Relaxed structures from a DFT study of the Σ19 (331)[1-10] symmetric tilt grain boundary in CsCl-type RuAl

They can include metastable forms and reference structures, such as a clean host or a free molecule. Learned potentials proposed many of the starting structures, and made any amorphous part.

One form of the boundary (70 Al and 70 Ru atoms), relaxed in r2SCAN:
140
Lattice="8.4373 0 0 2.1093 9.1943 0 0 0 24.6544" pbc="T T T"
Al 3.164 5.979 0.308
Al 7.375 5.964 0.341
Ru 1.055 4.462 0.607
Ru 5.266 4.509 0.67
Al 3.166 3.033 1.004
Al 7.374 3.035 0.975
Ru 1.05 1.61 1.356
Ru 5.273 1.607 1.364
Al 7.381 0.181 1.605
Al 3.162 0.156 1.714
Ru 3.136 7.917 2.064
Ru 7.406 7.913 2.073
Al 9.488 6.355 2.193
Al 5.275 6.475 2.333
Ru 3.17 4.986 2.68
Ru 7.377 4.965 2.684
Al 5.274 3.526 3.078
Al 1.056 3.553 3.063
Ru 3.16 2.112 3.433
Ru 7.391 2.084 3.437
Al 1.1 0.617 3.741
Al 5.23 0.618 3.74
Ru 9.492 8.225 3.997
Ru 5.272 8.35 4.239
Al 3.223 6.923 4.429
Al 7.322 6.916 4.428
Ru 9.494 5.634 4.646
Ru 5.267 5.501 4.687
Al 3.146 4.062 5.06
Al 7.395 4.093 5.074
Ru 0.942 2.441 5.543
Ru 7.382 0.723 5.573
Al 3.171 1.132 5.646
Ru 5.399 2.418 5.558
Al 5.284 4.596 6.83
Al 9.485 4.622 6.795
Ru 3.165 6.046 6.791
Ru 7.383 6.066 6.802
Al 5.27 7.5 6.896
Al 9.497 7.515 6.912
Ru 1.123 0.009 7.037
Ru 5.216 0.005 7.053
Al 7.384 1.335 7.956
Al 3.17 1.262 8.122
Ru 1.082 2.663 8.194
Ru 5.253 2.66 8.226
Al 3.163 4.206 8.614
Al 7.389 4.213 8.607
Ru 5.273 5.689 8.937
Ru 9.497 5.689 8.921
Al 3.16 7.139 9.113
Al 7.392 7.136 9.142
Ru 9.493 8.544 9.426
Ru 5.278 8.485 9.484
Al 1.056 0.745 9.85
Al 5.277 0.745 9.877
Ru 7.383 2.262 10.249
Ru 3.17 2.271 10.316
Al 1.049 3.727 10.581
Al 5.285 3.723 10.619
Ru 3.166 5.182 10.944
Ru 7.387 5.188 10.951
Al 5.279 6.633 11.312
Al 9.492 6.677 11.261
Ru 3.165 8.065 11.553
Ru 7.386 8.076 11.589
Al 7.386 0.308 11.931
Al 3.166 0.297 11.954
Ru 1.058 1.766 12.251
Ru 5.276 1.757 12.307
Al 7.383 3.215 12.636
Al 3.171 3.23 12.668
Ru 9.491 4.733 12.934
Ru 5.281 4.685 12.997
Al 3.172 6.159 13.302
Al 7.381 6.162 13.331
Ru 5.274 7.587 13.691
Ru 9.497 7.584 13.683
Al 3.166 9.014 13.932
Al 7.385 9.039 14.041
Ru 3.141 1.282 14.4
Ru 7.411 1.277 14.391
Al 1.058 2.84 14.52
Al 5.271 2.719 14.661
Ru 3.17 4.229 15.012
Ru 7.377 4.208 15.007
Al 9.491 5.641 15.39
Al 5.273 5.668 15.405
Ru 3.156 7.11 15.764
Ru 7.387 7.082 15.76
Al 5.316 8.577 16.067
Al 9.447 8.577 16.068
Ru 1.055 0.97 16.324
Ru 5.274 0.844 16.566
Al 3.225 2.278 16.755
Al 7.323 2.271 16.756
Ru 1.052 3.56 16.974
Ru 5.279 3.694 17.014
Al 3.151 5.101 17.401
Al 7.401 5.132 17.387
Ru 5.148 6.776 17.885
Ru 9.604 6.754 17.87
Ru 3.164 8.471 17.9
Al 7.376 8.063 17.973
Ru 3.163 3.128 19.13
Ru 7.381 3.149 19.118
Al 1.061 4.573 19.123
Al 1.049 1.679 19.24
Al 5.276 1.695 19.223
Al 5.263 4.599 19.157
Ru 5.33 9.189 19.381
Ru 9.424 9.185 19.364
Al 3.163 7.86 20.283
Al 7.377 7.933 20.45
Ru 9.465 6.531 20.521
Ru 5.293 6.534 20.553
Al 3.158 4.981 20.935
Al 7.383 4.988 20.941
Ru 1.05 3.505 21.248
Ru 5.273 3.506 21.264
Al 7.387 2.056 21.44
Al 3.154 2.058 21.469
Ru 1.054 0.65 21.753
Ru 5.268 0.709 21.811
Al 5.27 8.449 22.204
Al 9.491 8.449 22.177
Ru 3.164 6.932 22.576
Ru 7.377 6.923 22.643
Al 5.262 5.472 22.946
Al 9.498 5.468 22.909
Ru 3.16 4.006 23.278
Ru 7.381 4.012 23.272
Al 1.055 2.518 23.588
Al 5.268 2.562 23.639
Ru 3.16 1.118 23.917
Ru 7.382 1.129 23.88
Al 3.161 8.886 24.258
Al 7.38 8.898 24.281
Ru 5.271 7.437 24.634
Ru 9.489 7.429 24.578

One form of the boundary (70 Al and 70 Ru atoms), relaxed in r2SCAN:
140
Lattice="8.4373 0 0 2.1093 9.1943 0 0 0 24.6021" pbc="T T T"
Al 2.107 4.719 0.14
Al 6.329 4.728 0.105
Ru 4.221 3.29 0.5
Ru 8.434 3.288 0.495
Al 6.328 1.815 0.727
Al 2.108 1.846 0.76
Ru 4.214 0.348 1.138
Ru 8.441 0.351 1.138
Al 8.435 8.09 1.548
Al 4.219 8.083 1.553
Ru 6.329 6.654 1.832
Ru 2.107 6.668 1.86
Al 4.207 5.19 2.191
Al 8.447 5.19 2.189
Ru 6.326 3.664 2.546
Ru 2.11 3.701 2.635
Al 8.45 2.303 2.85
Al 4.204 2.301 2.852
Ru 2.108 0.91 3.126
Ru 6.328 0.933 3.119
Al 2.106 8.602 3.522
Al 6.328 8.613 3.515
Al 6.328 5.542 3.977
Al 2.108 5.649 4.033
Ru 4.276 7.031 4.049
Ru 8.378 7.036 4.044
Ru 4.223 1.463 5.228
Ru 8.432 1.455 5.227
Al 6.329 2.916 5.238
Al 2.099 0.001 5.269
Al 6.336 0.008 5.265
Al 2.107 2.876 5.294
Ru 4.155 4.568 5.446
Ru 8.499 4.573 5.449
Ru 6.325 6.144 6.276
Al 2.109 5.911 6.489
Ru 4.2 7.274 6.736
Ru 8.458 7.283 6.734
Al 6.335 8.844 7.044
Al 2.103 8.875 7.082
Ru 2.113 1.095 7.368
Ru 6.325 1.138 7.361
Al 4.226 2.555 7.552
Al 8.429 2.552 7.554
Ru 6.329 4.031 7.726
Ru 2.106 3.913 7.854
Al 4.196 5.324 8.28
Al 8.459 5.33 8.283
Ru 2.107 6.892 8.721
Ru 6.332 6.857 8.681
Al 4.216 8.375 9.08
Al 8.442 8.383 9.077
Ru 4.221 0.604 9.382
Ru 8.436 0.627 9.404
Al 2.114 2.076 9.721
Al 6.325 2.08 9.714
Ru 4.23 3.494 9.971
Ru 8.428 3.501 9.98
Al 2.111 4.916 10.365
Al 6.327 4.915 10.356
Ru 4.237 6.391 10.68
Ru 8.42 6.389 10.693
Al 2.11 7.844 11.088
Al 6.329 7.862 11.095
Ru 2.108 0.141 11.429
Ru 6.33 0.134 11.439
Al 4.219 1.6 11.74
Al 8.438 1.605 11.758
Ru 2.105 3.025 12.094
Ru 6.333 3.025 12.096
Al 4.218 4.467 12.406
Al 8.44 4.476 12.441
Ru 2.113 5.906 12.796
Ru 6.326 5.904 12.801
Al 4.219 7.379 13.028
Al 8.439 7.348 13.061
Ru 2.106 8.843 13.439
Ru 6.333 8.847 13.439
Al 2.111 1.104 13.849
Al 6.327 1.111 13.854
Ru 4.218 2.54 14.133
Ru 8.44 2.526 14.161
Al 2.1 4.005 14.49
Al 6.339 4.004 14.492
Ru 4.221 5.53 14.847
Ru 8.437 5.493 14.936
Al 2.097 6.891 15.151
Al 6.342 6.894 15.153
Ru 4.219 8.262 15.42
Ru 8.439 8.285 15.427
Al 4.218 0.582 15.816
Al 8.44 0.593 15.823
Ru 2.169 2.158 16.345
Al 8.439 3.546 16.334
Al 4.219 3.652 16.278
Ru 6.27 2.164 16.35
Al 4.218 6.278 17.539
Ru 2.114 7.739 17.528
Ru 6.324 7.731 17.529
Al 8.44 6.318 17.595
Al 4.21 9.186 17.566
Al 8.447 9.193 17.57
Ru 6.392 4.626 17.747
Ru 2.048 4.622 17.75
Ru 4.221 3.05 18.577
Al 8.438 3.284 18.79
Ru 2.089 1.911 19.035
Ru 6.346 1.92 19.037
Al 4.211 0.35 19.345
Al 8.444 0.319 19.383
Ru 4.221 8.057 19.662
Ru 8.433 8.099 19.669
Al 2.118 6.642 19.855
Al 6.32 6.639 19.853
Ru 4.217 5.163 20.027
Ru 8.44 5.281 20.155
Al 2.088 3.865 20.584
Al 6.35 3.87 20.581
Ru 4.215 2.338 20.982
Ru 8.439 2.302 21.022
Al 2.105 0.811 21.378
Al 6.331 0.819 21.381
Ru 2.11 8.567 21.705
Ru 6.326 8.59 21.683
Al 4.222 7.114 22.015
Al 8.432 7.118 22.022
Ru 2.119 5.693 22.281
Ru 6.316 5.7 22.272
Al 4.219 4.279 22.657
Al 8.436 4.278 22.666
Ru 2.127 2.805 22.994
Ru 6.309 2.803 22.981
Al 4.218 1.332 23.397
Al 8.437 1.351 23.389
Ru 4.216 9.06 23.74
Ru 8.439 9.053 23.73
Al 6.327 7.594 24.042
Al 2.108 7.589 24.059
Ru 4.214 6.169 24.397
Ru 8.441 6.169 24.395

One form of the boundary (74 Al and 74 Ru atoms), relaxed in r2SCAN:
148
Lattice="8.4373 0 0 -2.1093 9.1943 0 0 0 25.9463" pbc="T T T"
Ru 0.01 7.746 0.157
Ru 4.208 7.741 0.156
Al 2.107 6.314 0.445
Al 6.33 6.31 0.461
Ru 0.011 4.845 0.854
Ru 4.207 4.847 0.85
Al 2.113 3.338 1.187
Al 6.324 3.38 1.217
Ru -0.005 1.94 1.569
Ru 4.222 1.919 1.575
Al 2.113 0.506 1.825
Al 6.323 0.496 1.815
Ru 6.327 8.262 2.206
Ru 2.109 8.21 2.265
Al -0.015 6.797 2.54
Al 4.232 6.795 2.543
Ru 2.108 5.315 2.805
Ru 6.328 5.331 2.877
Al 4.224 3.829 3.242
Al -0.008 3.827 3.254
Ru 2.113 2.395 3.693
Ru 6.322 2.363 3.68
Al 4.21 1.013 3.995
Al 0.008 1.053 4.004
Ru -0.012 8.789 4.178
Ru 4.231 8.794 4.179
Al 6.328 7.277 4.531
Ru 2.112 7.208 4.612
Ru 0.003 5.743 4.94
Ru 4.216 5.735 4.945
Al 6.329 4.298 5.079
Al 2.11 4.37 5.061
Al 2.108 1.45 6.294
Al 6.327 1.455 6.312
Ru 0.003 3.103 6.263
Ru 4.215 3.1 6.285
Al 0.004 7.756 6.291
Al 4.214 7.754 6.289
Ru 2.109 9.181 6.298
Ru 6.326 9.183 6.293
Al 2.109 4.3 7.545
Al 6.327 4.313 7.542
Ru -0.001 5.704 7.602
Ru 4.218 5.707 7.606
Al 2.108 7.251 8.085
Al 6.328 7.269 8.077
Ru 0.012 8.766 8.404
Ru 4.206 8.767 8.401
Al -0.002 0.976 8.63
Al 4.221 0.996 8.647
Ru 2.104 2.357 8.919
Ru 6.333 2.366 8.92
Al 0.001 3.832 9.362
Al 4.218 3.827 9.352
Ru 6.327 5.324 9.748
Ru 2.11 5.32 9.751
Al 0 6.774 10.038
Al 4.219 6.778 10.037
Ru 2.109 8.226 10.421
Ru 6.329 8.227 10.418
Al 2.109 0.486 10.775
Al 6.329 0.492 10.769
Ru 0.001 1.928 11.032
Ru 4.218 1.933 11.03
Al 2.105 3.363 11.398
Al 6.332 3.363 11.399
Ru -0.001 4.842 11.77
Ru 4.22 4.839 11.753
Al 2.112 6.293 12.146
Al 6.325 6.292 12.142
Ru -0.002 7.721 12.448
Ru 4.22 7.735 12.442
Al 0.002 0.001 12.789
Al 2.107 9.187 12.78
Ru 6.318 1.449 13.13
Ru 2.12 1.453 13.13
Al -0.002 2.884 13.435
Al 4.221 2.881 13.418
Ru 2.121 4.347 13.823
Ru 6.317 4.349 13.827
Al 0.004 5.814 14.19
Al 4.215 5.857 14.16
Ru 2.106 7.275 14.548
Ru 6.333 7.254 14.542
Al 0.005 8.698 14.788
Al 4.215 8.689 14.798
Ru 0.001 0.932 15.179
Ru 4.219 0.984 15.238
Al 2.096 2.399 15.516
Al 6.343 2.397 15.513
Ru 0 3.863 15.85
Ru 4.22 3.879 15.779
Al 2.104 5.365 16.215
Al 6.336 5.367 16.227
Ru 0.006 6.831 16.653
Ru 4.215 6.799 16.666
Al 6.32 8.141 16.977
Al 2.118 8.182 16.968
Ru 2.097 0.401 17.152
Ru 6.34 0.405 17.151
Al 0 1.917 17.504
Ru 4.216 1.986 17.585
Ru 2.112 3.46 17.918
Ru 6.325 3.452 17.914
Al 4.218 4.824 18.034
Al -0.001 4.896 18.052
Ru 6.325 6.091 19.237
Ru 0.002 0.012 19.266
Ru 4.219 0.013 19.271
Al 2.114 1.44 19.262
Al 6.324 1.438 19.264
Ru 2.113 6.094 19.259
Al 0 7.739 19.285
Al 4.22 7.745 19.267
Al 0.001 4.881 20.516
Al 4.219 4.894 20.518
Ru 2.11 3.487 20.579
Ru 6.329 3.49 20.576
Al 0 1.926 21.05
Al 4.22 1.943 21.058
Ru 2.122 0.428 21.374
Ru 6.316 0.428 21.377
Al 2.107 8.198 21.62
Al 6.33 8.218 21.603
Ru -0.005 6.829 21.893
Ru 4.224 6.838 21.892
Al 2.11 5.368 22.325
Al 6.327 5.363 22.336
Ru 0.001 3.871 22.721
Ru 4.218 3.874 22.724
Al 2.109 2.416 23.01
Al 6.328 2.42 23.011
Ru -0.001 0.967 23.391
Ru 4.219 0.968 23.395
Al -0.001 8.703 23.742
Al 4.219 8.709 23.749
Ru 2.11 7.261 24.003
Ru 6.327 7.266 24.005
Al -0.004 5.832 24.372
Al 4.223 5.831 24.371
Ru 2.108 4.356 24.726
Ru 6.329 4.352 24.743
Al 0.003 2.903 25.116
Al 4.216 2.902 25.119
Ru 2.108 1.46 25.415
Ru 6.33 1.473 25.421
Al 4.221 0.007 25.754
Al 6.326 9.193 25.762

One form of the boundary (36 Al and 36 Ru atoms), relaxed in r2SCAN:
72
Lattice="4.2186 0 0 2.1093 9.1943 0 0 0 25.3982" pbc="T T T"
Al 3.164 5.76 0.192
Ru 1.055 4.306 0.535
Al 3.164 2.85 0.846
Ru 1.055 1.441 1.171
Al 5.273 9.164 1.585
Ru 3.164 7.712 1.912
Al 5.273 6.247 2.238
Ru 3.164 4.736 2.554
Al 1.055 3.347 2.998
Ru 3.164 1.936 3.301
Al 1.055 0.576 3.457
Ru 5.273 8.174 4.083
Al 3.164 6.526 4.161
Ru 5.273 5.283 4.643
Al 3.164 3.86 5.055
Al 3.164 0.971 5.614
Ru 1.055 2.338 5.59
Ru 3.164 8.524 5.558
Ru 3.164 6.193 6.843
Al 5.273 4.634 6.904
Al 5.273 7.681 7.238
Ru 1.055 0.197 7.741
Al 3.164 1.551 8.206
Ru 1.055 2.839 8.501
Al 3.164 4.379 8.802
Ru 5.273 5.842 9.04
Al 3.164 7.283 9.387
Ru 5.273 8.733 9.713
Al 1.055 0.982 10.257
Ru 3.164 2.473 10.531
Al 1.055 3.938 10.848
Ru 3.164 5.379 11.15
Al 5.273 6.813 11.456
Ru 3.164 8.248 11.844
Al 3.164 0.508 12.189
Ru 1.055 1.978 12.577
Al 3.164 3.434 12.891
Ru 5.273 4.889 13.234
Al 3.164 6.344 13.545
Ru 5.273 7.753 13.87
Al 1.055 0.03 14.284
Ru 3.164 1.482 14.611
Al 1.055 2.947 14.937
Ru 3.164 4.458 15.253
Al 5.273 5.848 15.697
Ru 3.164 7.259 16
Al 5.273 8.618 16.156
Ru 1.055 1.021 16.782
Al 3.164 2.668 16.86
Ru 1.055 3.911 17.342
Al 3.164 5.334 17.754
Ru 3.164 0.67 18.257
Ru 5.273 6.856 18.289
Al 3.164 8.224 18.313
Ru 3.164 3.001 19.542
Al 1.055 4.561 19.604
Al 1.055 1.514 19.937
Ru 5.273 8.997 20.44
Al 3.164 7.643 20.905
Ru 5.273 6.356 21.2
Al 3.164 4.815 21.501
Ru 1.055 3.352 21.739
Al 3.164 1.911 22.086
Ru 1.055 0.461 22.412
Al 5.273 8.213 22.956
Ru 3.164 6.721 23.23
Al 5.273 5.256 23.547
Ru 3.164 3.815 23.85
Al 1.055 2.382 24.156
Ru 3.164 0.946 24.544
Al 3.164 8.686 24.888
Ru 5.273 7.216 25.277

One form of the boundary (34 Al and 34 Ru atoms), relaxed in r2SCAN:
68
Lattice="4.2186 0 0 2.1093 9.1943 0 0 0 23.8133" pbc="T T T"
Ru 5.273 7.536 0.072
Al 3.164 6.109 0.378
Ru 1.055 4.597 0.804
Al 3.164 3.085 1.231
Ru 1.055 1.658 1.537
Al 3.164 0.228 1.878
Ru 3.164 7.985 2.159
Al 5.273 6.618 2.436
Ru 3.164 5.114 2.773
Al 1.055 3.619 3.132
Ru 3.164 2.105 3.712
Al 1.055 0.575 3.904
Ru 5.273 8.517 4.422
Al 3.164 7.096 4.545
Ru 5.273 5.625 4.704
Al 3.164 4.126 5.101
Ru 1.055 2.464 5.463
Al 3.164 1.195 6.758
Al 1.055 4.52 6.758
Ru 3.164 5.976 6.758
Al 5.273 7.432 6.758
Ru 3.164 9.017 6.758
Ru 1.055 2.464 8.053
Al 3.164 4.126 8.415
Ru 5.273 5.625 8.812
Al 3.164 7.096 8.971
Ru 5.273 8.517 9.094
Al 1.055 0.575 9.611
Ru 3.164 2.105 9.803
Al 1.055 3.619 10.384
Ru 3.164 5.114 10.743
Al 5.273 6.618 11.08
Ru 3.164 7.985 11.357
Al 3.164 0.228 11.638
Ru 1.055 1.658 11.979
Al 3.164 3.085 12.284
Ru 1.055 4.597 12.711
Al 3.164 6.109 13.138
Ru 5.273 7.536 13.443
Al 3.164 8.966 13.784
Ru 3.164 1.21 14.065
Al 1.055 2.576 14.343
Ru 3.164 4.08 14.68
Al 5.273 5.576 15.039
Ru 3.164 7.089 15.619
Al 5.273 8.619 15.811
Ru 1.055 0.678 16.329
Al 3.164 2.099 16.452
Ru 1.055 3.57 16.61
Al 3.164 5.069 17.007
Ru 5.273 6.73 17.37
Ru 3.164 0.177 18.664
Al 1.055 1.763 18.664
Ru 3.164 3.219 18.664
Al 5.273 4.674 18.664
Al 3.164 7.999 18.664
Ru 5.273 6.73 19.959
Al 3.164 5.069 20.321
Ru 1.055 3.57 20.718
Al 3.164 2.099 20.877
Ru 1.055 0.678 21
Al 5.273 8.619 21.518
Ru 3.164 7.089 21.71
Al 5.273 5.576 22.29
Ru 3.164 4.08 22.649
Al 1.055 2.576 22.986
Ru 3.164 1.21 23.264
Al 3.164 8.966 23.545

One form of the boundary (36 Al and 36 Ru atoms), relaxed in r2SCAN:
72
Lattice="4.2186 0 0 2.1093 9.1943 0 0 0 25.1693" pbc="T T T"
Ru 1.463 6.028 0.172
Al 3.574 4.597 0.516
Ru 1.463 3.167 0.86
Al 3.589 1.711 1.158
Ru 1.497 0.246 1.555
Al 5.695 7.955 1.877
Ru 3.576 6.535 2.24
Al 1.467 5.065 2.612
Ru 3.579 3.628 2.928
Al 1.508 2.202 3.25
Ru 3.645 0.732 3.51
Al 3.622 8.445 3.96
Ru 5.676 6.98 4.345
Al 3.583 5.609 4.554
Ru 1.452 4.066 5.126
Al 3.672 2.573 5.267
Ru 1.619 1.187 5.697
Al 5.829 8.996 5.699
Ru 3.164 4.597 6.808
Al 5.273 6.131 6.808
Ru 3.164 7.443 6.808
Ru 0.491 1.187 7.919
Al 4.717 8.996 7.918
Al 2.656 2.573 8.35
Ru 4.876 4.066 8.49
Al 2.745 5.609 9.062
Ru 4.871 6.98 9.271
Al 2.706 8.445 9.657
Ru 2.683 0.732 10.107
Al 0.601 2.202 10.367
Ru 2.749 3.628 10.689
Al 4.861 5.065 11.005
Ru 2.752 6.535 11.376
Al 4.851 7.955 11.739
Ru 0.612 0.246 12.061
Al 2.739 1.711 12.458
Ru 4.865 3.167 12.757
Al 2.754 4.597 13.101
Ru 4.865 6.028 13.444
Al 2.739 7.483 13.743
Ru 4.831 8.948 14.14
Al 0.633 1.24 14.462
Ru 2.752 2.659 14.825
Al 4.861 4.129 15.196
Ru 2.749 5.567 15.512
Al 4.82 6.992 15.834
Ru 2.683 8.462 16.095
Al 2.706 0.75 16.544
Ru 0.652 2.215 16.93
Al 2.745 3.585 17.139
Ru 4.876 5.129 17.711
Al 2.656 6.621 17.852
Al 0.499 0.199 18.283
Ru 4.709 8.007 18.282
Ru 3.164 1.752 19.393
Al 1.055 3.064 19.393
Ru 3.164 4.597 19.393
Al 1.611 0.199 20.502
Ru 5.837 8.007 20.504
Al 3.672 6.621 20.934
Ru 1.452 5.129 21.075
Al 3.583 3.585 21.647
Ru 1.457 2.215 21.856
Al 3.622 0.75 22.241
Ru 3.645 8.462 22.691
Al 5.727 6.992 22.951
Ru 3.579 5.567 23.273
Al 1.467 4.129 23.59
Ru 3.576 2.659 23.961
Al 1.477 1.24 24.324
Ru 5.716 8.948 24.646
Al 3.589 7.483 25.043

The cleaved cell (70 Al and 70 Ru atoms, net moment 2.3 μB), relaxed in r2SCAN:
140
Lattice="8.4373 0 0 2.1093 9.1943 0 0 0 37.6544" pbc="T T F"
Al 5.283 4.783 7.011
Al 9.489 4.793 7.001
Ru 3.167 6.15 7.206
Ru 7.383 6.164 7.221
Al 5.272 7.588 7.601
Al 9.497 7.591 7.593
Ru 3.168 9.023 7.863
Ru 7.384 9.024 7.877
Al 3.163 1.238 8.226
Al 7.385 1.244 8.215
Ru 1.055 2.718 8.443
Ru 5.272 2.713 8.461
Al 3.163 4.196 8.871
Al 7.383 4.198 8.878
Ru 5.275 5.646 9.303
Ru 9.49 5.651 9.294
Al 3.163 7.099 9.573
Al 7.383 7.103 9.601
Ru 9.491 8.553 9.941
Ru 5.273 8.542 9.952
Al 1.055 0.8 10.234
Al 5.273 0.795 10.259
Ru 3.17 2.256 10.566
Ru 7.377 2.255 10.563
Al 1.055 3.669 10.882
Al 5.276 3.671 10.915
Ru 3.164 5.139 11.265
Ru 7.385 5.14 11.278
Al 9.489 6.649 11.633
Al 5.278 6.617 11.657
Ru 3.169 8.066 11.947
Ru 7.379 8.077 11.988
Al 3.163 0.332 12.328
Al 7.383 0.326 12.326
Ru 1.053 1.767 12.604
Ru 5.273 1.759 12.652
Al 3.166 3.195 12.974
Al 7.378 3.191 12.974
Ru 5.273 4.671 13.324
Ru 9.489 4.714 13.267
Al 3.169 6.135 13.642
Al 7.376 6.134 13.677
Ru 5.27 7.576 14.048
Ru 9.494 7.567 14.047
Al 3.162 9.018 14.306
Al 7.382 9.045 14.415
Ru 3.14 1.276 14.755
Ru 7.407 1.269 14.754
Al 1.057 2.835 14.871
Al 5.27 2.717 15.01
Ru 3.169 4.215 15.347
Ru 7.374 4.196 15.353
Al 5.271 5.649 15.749
Al 9.486 5.621 15.741
Ru 3.152 7.093 16.109
Ru 7.381 7.071 16.11
Al 5.311 8.571 16.424
Al 9.443 8.569 16.429
Ru 1.051 0.966 16.691
Ru 5.271 0.835 16.929
Al 3.225 2.275 17.104
Al 7.317 2.267 17.108
Ru 1.05 3.547 17.328
Ru 5.276 3.686 17.367
Al 3.147 5.089 17.74
Al 7.401 5.119 17.732
Ru 9.598 6.746 18.224
Ru 5.143 6.768 18.233
Al 7.37 8.048 18.328
Ru 3.162 8.459 18.25
Ru 3.162 3.124 19.476
Ru 7.382 3.14 19.468
Al 1.061 4.565 19.476
Al 5.263 4.591 19.507
Al 1.053 1.671 19.599
Al 5.275 1.686 19.584
Ru 5.33 9.18 19.737
Ru 9.432 9.176 19.725
Al 3.167 7.87 20.642
Al 7.384 7.927 20.805
Ru 5.297 6.534 20.894
Ru 9.474 6.527 20.874
Al 3.161 4.979 21.275
Al 7.386 4.987 21.278
Ru 1.051 3.501 21.606
Ru 5.276 3.501 21.614
Al 3.16 2.047 21.81
Al 7.388 2.048 21.796
Ru 1.055 0.652 22.117
Ru 5.276 0.701 22.166
Al 9.495 8.437 22.549
Al 5.274 8.442 22.559
Ru 3.166 6.927 22.924
Ru 7.384 6.913 22.994
Al 5.264 5.472 23.283
Al 9.504 5.473 23.271
Ru 3.163 4.004 23.616
Ru 7.386 4.014 23.61
Al 1.057 2.533 23.961
Al 5.274 2.557 23.991
Ru 7.387 1.119 24.244
Ru 3.162 1.117 24.261
Al 3.167 8.875 24.605
Al 7.384 8.885 24.63
Ru 5.277 7.42 24.982
Ru 9.496 7.421 24.97
Al 3.166 5.973 25.313
Al 7.386 5.959 25.356
Ru 1.063 4.502 25.643
Ru 5.27 4.515 25.659
Al 7.384 3.06 25.946
Al 3.168 3.038 25.974
Ru 1.035 1.59 26.367
Ru 5.3 1.589 26.374
Al 3.168 0.131 26.69
Al 7.387 0.131 26.668
Ru 3.158 7.902 27.05
Ru 7.398 7.901 27.062
Al 9.49 6.412 27.337
Al 5.284 6.437 27.373
Ru 3.169 4.987 27.67
Ru 7.385 4.954 27.697
Al 1.067 3.556 28.021
Al 5.269 3.552 28.021
Ru 3.169 2.092 28.325
Ru 7.387 2.064 28.382
Al 1.081 0.615 28.759
Al 5.255 0.611 28.769
Ru 5.272 8.364 29.159
Ru 9.499 8.356 29.186
Al 3.185 6.885 29.39
Al 7.369 6.89 29.398
Ru 9.498 5.492 29.736
Ru 5.277 5.44 29.757
Al 3.154 4.036 30.035
Al 7.401 4.06 30.094
Ru 1.001 2.563 30.378
Ru 5.337 2.568 30.384
Al 3.169 1.254 30.617
Ru 7.382 1.148 30.654
